Relaxed structures: P63/mmc BaAgSb(0001) on R-3m KDyS2(0001)

6 cells of BaAgSb(0001) on 8 of KDyS2(0001), with [01-10] along [1-210]; the film is strained by −4.2% and −4.2% in the plane and +4.0% along its normal. The learned potential PET-MAD placed the film on the substrate, for up to three pairs of terminations. DFT then relaxed up to 6 Å on each side of the interface, with the rest of the substrate held and the rest of the film rigid, and the same atoms of each slab alone.

The interface (30 Ag, 30 Ba, 24 Dy, 24 K, 48 S and 30 Sb atoms), relaxed in r2SCAN+rVV10:
186
Lattice="-8.0367 0 0 0 -13.9201 0 0 0 60.48" pbc="T T F"
K -6.054 -10.456 7.522
K -0.026 -6.976 7.522
K -2.035 -3.496 7.522
K -4.044 -0.016 7.522
S -8.033 -11.596 9.401
S -4.027 -11.604 9.364
S -6.036 -8.123 9.364
S -2.005 -8.116 9.401
S -4.014 -4.636 9.401
S -0.008 -4.644 9.364
S -6.024 -1.156 9.401
S -2.017 -1.163 9.364
Dy -1.995 -12.754 10.845
Dy -4.004 -9.274 10.845
Dy -6.013 -5.794 10.845
Dy -8.022 -2.314 10.845
Dy -6.049 -12.771 10.891
Dy -0.021 -9.291 10.891
Dy -2.03 -5.811 10.891
Dy -4.04 -2.331 10.891
S -4.004 -13.91 12.36
S -6.013 -10.43 12.36
S -2.025 -10.448 12.362
S -4.034 -6.968 12.362
S -8.022 -6.95 12.36
S -6.044 -3.488 12.362
S -1.995 -3.47 12.36
S -0.016 -0.008 12.362
K -4.018 -11.6 14.493
K 0 -11.6 14.493
K -6.028 -8.12 14.493
K -2.009 -8.12 14.493
K -4.018 -4.64 14.493
K 0 -4.64 14.493
K -6.028 -1.16 14.493
K -2.009 -1.16 14.493
S -6.028 -12.76 16.648
S -2.009 -12.76 16.648
S -4.018 -9.28 16.648
S 0 -9.28 16.648
S -6.028 -5.8 16.648
S -2.009 -5.8 16.648
S -4.018 -2.32 16.648
S 0 -2.32 16.648
Dy -6.028 -10.44 18.13
Dy -2.009 -10.44 18.13
Dy -4.018 -6.96 18.13
Dy 0 -6.96 18.13
Dy -6.028 -3.48 18.13
Dy -2.009 -3.48 18.13
Dy -4.018 0 18.13
Dy 0 0 18.13
S -4.018 -11.6 19.612
S 0 -11.6 19.612
S -6.028 -8.12 19.612
S -2.009 -8.12 19.612
S -4.018 -4.64 19.612
S 0 -4.64 19.612
S -6.028 -1.16 19.612
S -2.009 -1.16 19.612
K -6.028 -12.76 21.767
K -2.009 -12.76 21.767
K -4.018 -9.28 21.767
K 0 -9.28 21.767
K -6.028 -5.8 21.767
K -2.009 -5.8 21.767
K -4.018 -2.32 21.767
K 0 -2.32 21.767
S -2.002 -10.451 23.935
S -4.031 -6.977 23.946
S -6.008 -3.488 23.945
S -1.976 -3.492 23.948
S -4.013 -0.001 23.935
S -0.013 -0.007 23.934
S -6.036 -10.427 23.955
S -8.023 -6.945 23.965
Dy -4.013 -11.611 25.387
Dy -0.006 -11.628 25.413
Dy -6.041 -8.104 25.432
Dy -2.008 -8.123 25.414
Dy -3.99 -4.652 25.407
Dy -6.033 -1.165 25.438
Dy -2.012 -1.175 25.408
Dy -7.989 -4.606 25.465
S -5.977 -12.743 26.828
S -4.042 -9.257 26.898
S -0.077 -9.339 26.913
S -1.911 -5.817 26.87
S -4.04 -2.375 26.864
S -0.037 -2.244 26.922
S -2.016 -12.789 27.011
S -5.953 -5.79 26.989
K -6.147 -10.501 28.906
K -7.518 -13.62 29.184
K -7.489 -7.442 29.19
Ba -2.62 -10.57 29.3
Ba -3.459 -5.876 29.434
K -7.145 -3.681 29.424
Ba -3.053 -1.202 29.474
Sb -4.479 -12.815 31.485
Sb -4.517 -8.246 31.565
Ag -1.811 -8.222 31.725
Sb -4.538 -3.552 31.719
Ag -5.847 -1.212 31.698
Ag -1.77 -12.844 31.804
Sb -0.394 -10.524 31.783
Ag -5.899 -5.909 31.808
Ag -1.857 -3.566 31.757
Sb -0.554 -5.868 31.897
Sb -0.489 -1.286 31.948
Ag -5.774 -10.548 31.959
Ba -7.146 -12.861 34.132
Ba -3.135 -10.528 34.117
Ba -7.172 -8.203 34.132
Ba -3.2 -5.9 34.139
Ba -3.198 -1.24 34.136
Ba -7.175 -3.575 34.154
Ag -4.502 -12.851 36.517
Sb -1.823 -12.851 36.517
Sb -5.841 -10.531 36.517
Ag -0.483 -10.531 36.517
Ag -4.502 -8.211 36.517
Sb -1.823 -8.211 36.517
Sb -5.841 -5.891 36.517
Ag -0.483 -5.891 36.517
Ag -4.502 -3.571 36.517
Sb -1.823 -3.571 36.517
Sb -5.841 -1.251 36.517
Ag -0.483 -1.251 36.517
Ba -7.181 -12.851 38.913
Ba -3.162 -10.531 38.913
Ba -7.181 -8.211 38.913
Ba -3.162 -5.891 38.913
Ba -7.181 -3.571 38.913
Ba -3.162 -1.251 38.913
Sb -4.502 -12.851 41.308
Ag -1.823 -12.851 41.308
Ag -5.841 -10.531 41.308
Sb -0.483 -10.531 41.308
Sb -4.502 -8.211 41.308
Ag -1.823 -8.211 41.308
Ag -5.841 -5.891 41.308
Sb -0.483 -5.891 41.308
Sb -4.502 -3.571 41.308
Ag -1.823 -3.571 41.308
Ag -5.841 -1.251 41.308
Sb -0.483 -1.251 41.308
Ba -7.181 -12.851 43.703
Ba -3.162 -10.531 43.703
Ba -7.181 -8.211 43.703
Ba -3.162 -5.891 43.703
Ba -7.181 -3.571 43.703
Ba -3.162 -1.251 43.703
Ag -4.502 -12.851 46.098
Sb -1.823 -12.851 46.098
Sb -5.841 -10.531 46.098
Ag -0.483 -10.531 46.098
Ag -4.502 -8.211 46.098
Sb -1.823 -8.211 46.098
Sb -5.841 -5.891 46.098
Ag -0.483 -5.891 46.098
Ag -4.502 -3.571 46.098
Sb -1.823 -3.571 46.098
Sb -5.841 -1.251 46.098
Ag -0.483 -1.251 46.098
Ba -7.235 -12.853 48.48
Ba -3.098 -10.534 48.492
Ba -7.235 -8.213 48.48
Ba -3.098 -5.894 48.492
Ba -7.235 -3.573 48.48
Ba -3.098 -1.254 48.492
Sb -4.497 -12.853 50.651
Ag -5.818 -10.533 50.714
Sb -4.497 -8.213 50.651
Ag -5.818 -5.893 50.714
Sb -4.497 -3.573 50.651
Ag -5.818 -1.253 50.714
Ag -1.878 -12.86 51.051
Sb -0.501 -10.539 51.121
Ag -1.878 -8.22 51.051
Sb -0.501 -5.899 51.121
Ag -1.878 -3.58 51.051
Sb -0.501 -1.259 51.121
Ba -6.949 -12.857 52.932
Ba -6.949 -8.217 52.932
Ba -6.949 -3.577 52.932

The strained slab of P63/mmc BaAgSb(0001) alone (30 Ag, 30 Ba and 30 Sb atoms), relaxed in r2SCAN+rVV10:
90
Lattice="-8.0367 0 0 0 -13.9201 0 0 0 38.4" pbc="T T F"
Ba -2.939 -10.535 7.621
Ba -2.939 -5.895 7.621
Ba -2.939 -1.255 7.621
Sb -4.516 -12.855 9.393
Sb -4.516 -8.215 9.393
Sb -4.516 -3.575 9.393
Ag -5.866 -10.536 9.464
Ag -5.866 -5.896 9.464
Ag -5.866 -1.256 9.464
Ag -1.787 -12.853 9.77
Sb -0.451 -10.533 9.83
Ag -1.787 -8.213 9.77
Sb -0.451 -5.893 9.83
Ag -1.787 -3.573 9.77
Sb -0.451 -1.253 9.83
Ba -7.115 -12.853 12.014
Ba -3.191 -10.533 12.034
Ba -7.115 -8.213 12.014
Ba -3.191 -5.893 12.034
Ba -7.115 -3.573 12.014
Ba -3.191 -1.253 12.034
Ag -4.488 -12.852 14.409
Sb -1.809 -12.852 14.409
Sb -5.827 -10.532 14.409
Ag -0.47 -10.532 14.409
Ag -4.488 -8.212 14.409
Sb -1.809 -8.212 14.409
Sb -5.827 -5.892 14.409
Ag -0.47 -5.892 14.409
Ag -4.488 -3.572 14.409
Sb -1.809 -3.572 14.409
Sb -5.827 -1.252 14.409
Ag -0.47 -1.252 14.409
Ba -7.167 -12.852 16.804
Ba -3.148 -10.532 16.804
Ba -7.167 -8.212 16.804
Ba -3.148 -5.892 16.804
Ba -7.167 -3.572 16.804
Ba -3.148 -1.252 16.804
Sb -4.488 -12.852 19.199
Ag -1.809 -12.852 19.199
Ag -5.827 -10.532 19.199
Sb -0.47 -10.532 19.199
Sb -4.488 -8.212 19.199
Ag -1.809 -8.212 19.199
Ag -5.827 -5.892 19.199
Sb -0.47 -5.892 19.199
Sb -4.488 -3.572 19.199
Ag -1.809 -3.572 19.199
Ag -5.827 -1.252 19.199
Sb -0.47 -1.252 19.199
Ba -7.167 -12.852 21.594
Ba -3.148 -10.532 21.594
Ba -7.167 -8.212 21.594
Ba -3.148 -5.892 21.594
Ba -7.167 -3.572 21.594
Ba -3.148 -1.252 21.594
Ag -4.488 -12.852 23.989
Sb -1.809 -12.852 23.989
Sb -5.827 -10.532 23.989
Ag -0.47 -10.532 23.989
Ag -4.488 -8.212 23.989
Sb -1.809 -8.212 23.989
Sb -5.827 -5.892 23.989
Ag -0.47 -5.892 23.989
Ag -4.488 -3.572 23.989
Sb -1.809 -3.572 23.989
Sb -5.827 -1.252 23.989
Ag -0.47 -1.252 23.989
Ba -7.221 -12.854 26.372
Ba -3.085 -10.535 26.383
Ba -7.221 -8.214 26.372
Ba -3.085 -5.895 26.383
Ba -7.221 -3.574 26.372
Ba -3.085 -1.255 26.383
Sb -4.483 -12.854 28.543
Sb -4.483 -8.214 28.543
Sb -4.483 -3.574 28.543
Ag -5.805 -10.534 28.605
Ag -5.805 -5.894 28.605
Ag -5.805 -1.254 28.605
Ag -1.864 -12.861 28.942
Ag -1.864 -8.221 28.942
Ag -1.864 -3.581 28.942
Sb -0.488 -10.54 29.012
Sb -0.488 -5.9 29.012
Sb -0.488 -1.26 29.012
Ba -6.936 -12.858 30.823
Ba -6.936 -8.218 30.823
Ba -6.936 -3.578 30.823
